Relaxed structures: Pbca ZnAs(100) on C2/c YNbO4(010)

1 cell of ZnAs(100) on 2 of YNbO4(010), with [010] along [100]; the film is strained by +1.9% and −3.4% in the plane and +0.8% along its normal. The learned potential PET-MAD placed the film on the substrate, for up to three pairs of terminations. DFT then relaxed up to 6 Å on each side of the interface, with the rest of the substrate held and the rest of the film rigid, and the same atoms of each slab alone.

The interface (32 As, 16 Nb, 64 O, 16 Y and 32 Zn atoms), relaxed in r2SCAN+rVV10:
160
Lattice="-4.6716 5.2699 0 -5.4743 -5.2699 0 0 0 57.6" pbc="T T F"
O -5.322 -1.086 6.54
O -7.354 1.097 6.539
O -2.281 1.097 6.539
O -4.921 4.184 6.54
Y -4.005 -2.634 7.529
Y -3.603 2.636 7.529
Nb -6.341 0.003 7.594
Nb -1.268 0.003 7.594
O -5.515 -4.006 8.421
O -7.563 -1.265 8.415
O -2.49 -1.265 8.415
O -5.114 1.264 8.421
O -4.974 -1.314 9.227
O -7.705 1.314 9.227
O -2.632 1.314 9.227
O -4.572 3.956 9.227
Nb -8.878 0.001 10.002
Nb -3.805 0.001 10.002
Y -6.54 -2.634 10.251
Y -6.139 2.635 10.251
O -5.413 -4.426 11.127
O -7.67 -0.844 11.124
O -2.597 -0.844 11.124
O -5.012 0.844 11.127
O -5.2 -1.791 12.01
O -7.483 1.791 12.01
O -2.41 1.791 12.01
O -4.798 3.478 12.01
Y -6.341 0 12.909
Y -1.268 0 12.909
Nb -4.005 -2.635 13.15
Nb -3.604 2.635 13.15
O -5.166 -3.93 13.97
O -7.918 -1.34 13.97
O -2.845 -1.34 13.97
O -4.765 1.34 13.97
O -5.381 -1.339 14.664
O -7.301 1.339 14.664
O -2.228 1.339 14.664
O -4.98 3.93 14.664
Nb -6.542 -2.635 15.484
Nb -6.141 2.635 15.484
Y -8.878 0 15.726
Y -3.805 0 15.726
O -5.348 -3.479 16.624
O -7.736 -1.791 16.624
O -2.663 -1.791 16.624
O -4.946 1.791 16.624
O -5.147 -0.844 17.474
O -7.536 0.844 17.474
O -2.463 0.844 17.474
O -4.745 4.426 17.474
Y -4.005 -2.635 18.372
Y -3.604 2.635 18.372
Nb -6.341 0 18.613
Nb -1.268 0 18.613
O -5.582 -3.975 19.433
O -7.502 -1.295 19.433
O -2.429 -1.296 19.433
O -5.181 1.296 19.433
O -4.965 -1.295 20.128
O -7.717 1.295 20.128
O -2.644 1.296 20.128
O -4.564 3.974 20.128
Nb -8.878 0 20.948
Nb -3.805 0 20.948
Y -6.542 -2.635 21.189
Y -6.141 2.635 21.189
O -5.401 -4.426 22.087
O -7.683 -0.844 22.087
O -2.61 -0.844 22.087
O -4.999 0.844 22.087
O -7.484 1.778 22.927
O -2.421 1.785 22.935
O -5.208 -1.782 22.957
O -4.81 3.481 22.98
Y -6.342 0 23.844
Y -1.266 0.003 23.844
Nb -3.996 -2.639 24.07
Nb -3.6 2.619 24.096
O -5.194 -3.919 24.854
O -7.894 -1.353 24.898
O -2.811 -1.348 24.851
O -4.811 1.35 24.901
O -7.363 1.304 25.583
O -2.339 1.361 25.574
O -5.311 -1.336 25.685
O -4.923 3.92 25.717
Nb -6.595 -2.605 26.388
Nb -6.132 2.571 26.412
Y -3.735 -0.013 26.638
Y -8.876 0.056 26.642
O -5.703 -3.752 27.437
O -2.615 -1.794 27.448
O -7.582 -1.614 27.623
O -5.131 1.554 27.626
As -2.276 0.552 29.248
As -8.138 1.324 29.273
Zn -7.625 -2.385 29.678
Zn -5.819 1.372 29.66
Zn -4.531 -2.245 30.587
Zn -5.441 4.5 30.588
As -8.492 -0.483 30.841
As -4.106 0.178 30.805
As -6.478 2.814 32.13
As -6.217 -3.177 32.158
Zn -7.03 0.446 32.737
Zn -3.098 1.62 32.705
Zn -3.437 -0.979 33.209
Zn -9.652 0.245 33.195
As -4.69 3.147 33.741
As -5.795 -1.405 33.755
As -2.351 0.504 35.012
As -8.14 1.248 35.005
Zn -5.781 1.69 35.548
Zn -7.277 -2.403 35.566
Zn -4.702 -2.176 36.029
Zn -5.408 4.272 36.039
As -8.523 -0.557 36.58
As -4.164 0.189 36.581
As -6.188 -3.19 37.86
As -6.497 2.824 37.861
Zn -7.039 0.46 38.412
Zn -3.072 1.632 38.407
Zn -3.44 -0.95 38.895
Zn -9.615 0.232 38.874
As -5.802 -1.385 39.435
As -4.685 3.14 39.433
As -2.351 0.504 40.72
As -8.14 1.248 40.712
Zn -7.277 -2.403 41.274
Zn -5.781 1.69 41.256
Zn -4.702 -2.176 41.736
Zn -5.408 4.272 41.747
As -8.523 -0.557 42.288
As -4.164 0.189 42.289
As -6.188 -3.19 43.568
As -6.497 2.824 43.569
Zn -7.039 0.46 44.119
Zn -3.072 1.632 44.114
Zn -3.44 -0.95 44.602
Zn -9.615 0.232 44.582
As -5.802 -1.385 45.143
As -4.685 3.14 45.141
As -2.324 0.502 46.394
As -8.137 1.263 46.378
Zn -7.281 -2.421 47.012
Zn -5.801 1.698 47
Zn -4.721 -2.171 47.381
Zn -5.397 4.241 47.394
As -8.486 -0.52 47.973
As -4.122 0.23 47.992
As -6.15 -3.079 49.387
As -6.407 2.833 49.368
Zn -6.766 0.386 49.641
Zn -3.121 1.94 49.64
Zn -3.768 -1.321 49.99
Zn -9.958 -0.007 49.973
As -5.863 -1.323 51.093
As -4.66 3.137 51.061

The strained slab of Pbca ZnAs(100) alone (32 As and 32 Zn atoms), relaxed in r2SCAN+rVV10:
64
Lattice="-4.6716 5.2699 0 -5.4743 -5.2699 0 0 0 35.84" pbc="T T F"
As -2.309 0.56 6.925
As -8.158 1.345 6.885
Zn -7.555 -2.586 8.004
Zn -6.062 1.405 7.998
Zn -4.425 -2.247 8.346
Zn -0.789 -0.643 8.357
As -8.471 -0.413 8.597
As -4.065 0.217 8.616
As -6.139 -3.123 10.04
As -6.442 2.914 10.019
Zn -7.05 0.498 10.573
Zn -3.061 1.624 10.561
Zn -3.452 -0.891 11.009
Zn -9.588 0.248 10.987
As -5.783 -1.326 11.611
As -4.632 3.18 11.597
As -2.329 0.547 12.858
As -8.117 1.291 12.85
Zn -7.255 -2.359 13.412
Zn -5.758 1.734 13.394
Zn -4.679 -2.132 13.874
Zn -5.386 4.315 13.885
As -8.5 -0.514 14.426
As -4.142 0.233 14.427
As -6.165 -3.146 15.706
As -6.474 2.867 15.707
Zn -7.016 0.503 16.257
Zn -3.049 1.675 16.252
Zn -3.417 -0.906 16.74
Zn -9.593 0.276 16.72
As -5.779 -1.342 17.281
As -4.663 3.183 17.279
As -2.329 0.547 18.566
As -8.117 1.291 18.558
Zn -7.255 -2.359 19.119
Zn -5.758 1.734 19.102
Zn -4.679 -2.132 19.582
Zn -5.386 4.315 19.592
As -8.5 -0.514 20.134
As -4.142 0.233 20.135
As -6.165 -3.146 21.414
As -6.474 2.867 21.414
Zn -7.016 0.503 21.965
Zn -3.049 1.675 21.96
Zn -3.417 -0.906 22.448
Zn -9.593 0.276 22.428
As -5.779 -1.342 22.989
As -4.663 3.183 22.986
As -2.302 0.546 24.239
As -8.114 1.306 24.223
Zn -5.778 1.742 24.846
Zn -7.259 -2.378 24.858
Zn -4.698 -2.127 25.227
Zn -5.375 4.284 25.239
As -8.463 -0.476 25.819
As -4.1 0.274 25.838
As -6.128 -3.036 27.233
As -6.385 2.877 27.214
Zn -6.744 0.429 27.486
Zn -3.099 1.984 27.486
Zn -3.745 -1.278 27.836
Zn -9.935 0.036 27.818
As -5.841 -1.28 28.939
As -4.637 3.18 28.907
